Relaxed point defects in ZrNb5C4 (C2/m)

Each is one defect in a periodic cell, named by the atoms that it adds and removes. Nearby atoms may have rearranged, and its site needn't be the most stable one. Unless it was free, the lattice is the bulk crystal's, which may come from another functional.

One interstitial C atom (C33Nb40Zr8), relaxed in LDA with the lattice free:
81
Lattice="13.6586 0 0.0515 -12.0915 -6.2578 -6.1322 -12.0915 6.2578 -6.1322" pbc="T T T"
C -21.996 -0.002 -11.746
Nb -19.847 -0.002 -11.333
C -10.898 -1.567 -10.652
C -10.898 1.563 -10.652
C -17.692 -0.002 -10.648
Nb -15.561 -0.002 -10.26
Nb -8.775 -1.523 -10.219
Nb -8.775 1.519 -10.219
Nb -18.147 -1.56 -9.209
Nb -11.205 -0.002 -9.172
Nb -18.147 1.556 -9.209
C -9.151 -0.002 -8.679
Nb -7.033 -3.149 -8.11
Nb -13.866 -1.568 -8.14
Nb -7.064 -0.002 -8.088
Nb -13.866 1.564 -8.14
Nb -7.033 3.145 -8.11
C -11.753 -1.565 -7.758
C -11.753 1.561 -7.758
C -4.899 -3.131 -7.711
C -4.864 -0.002 -7.709
C -4.899 3.128 -7.711
Nb -9.587 -4.677 -7.073
Nb -9.564 -1.519 -7.109
Nb -9.564 1.515 -7.109
Nb -9.587 4.673 -7.073
Nb -2.761 -3.131 -7.045
Nb -2.75 -0.002 -7.042
Nb -2.761 3.127 -7.045
C -7.446 -4.698 -6.67
C -7.432 -1.577 -6.652
C -7.432 1.573 -6.652
C -7.446 4.694 -6.67
C -0.611 -3.131 -6.649
C -0.602 -0.002 -6.648
C -0.611 3.127 -6.649
Zr -12.073 -3.128 -6.155
Zr -12.073 3.124 -6.155
Zr -5.258 -4.696 -6.114
Zr -5.25 -1.566 -6.117
Zr -12.081 -0.002 -6.14
Zr -5.25 1.562 -6.117
Zr -5.258 4.692 -6.114
C -3.071 -4.694 -5.568
C -9.888 -3.133 -5.593
C -3.064 -1.567 -5.565
C -9.889 -0.002 -5.58
C -3.064 1.563 -5.565
C -9.888 3.129 -5.593
C -3.071 4.691 -5.568
Nb -0.924 -4.692 -5.169
Nb -7.762 -3.138 -5.192
Nb -0.919 -1.569 -5.173
Nb -7.74 -0.002 -5.162
Nb -0.919 1.565 -5.173
Nb -7.762 3.134 -5.192
Nb -0.924 4.689 -5.169
C -5.6 -3.134 -4.515
C 1.226 -1.564 -4.506
C -5.59 -0.002 -4.513
C 1.226 1.561 -4.506
C -5.6 3.13 -4.515
Nb -3.469 -3.132 -4.126
Nb 3.362 -1.587 -4.112
Nb -3.464 -0.002 -4.129
Nb 3.362 1.583 -4.112
Nb -3.469 3.128 -4.126
Nb 0.809 -3.102 -3.054
Nb -6.041 -1.57 -3.078
Nb 0.802 -0.002 -3.056
Nb -6.041 1.566 -3.078
Nb 0.809 3.098 -3.054
Nb -1.791 -1.57 -2.009
Nb 5.054 -0.002 -1.976
Nb -1.791 1.566 -2.009
C 0.346 -1.566 -1.624
C 7.183 -0.002 -1.582
C 0.346 1.563 -1.624
Nb 9.33 -0.002 -0.913
C 11.473 -0.002 -0.517
Zr -0.004 -0.002 -0.044
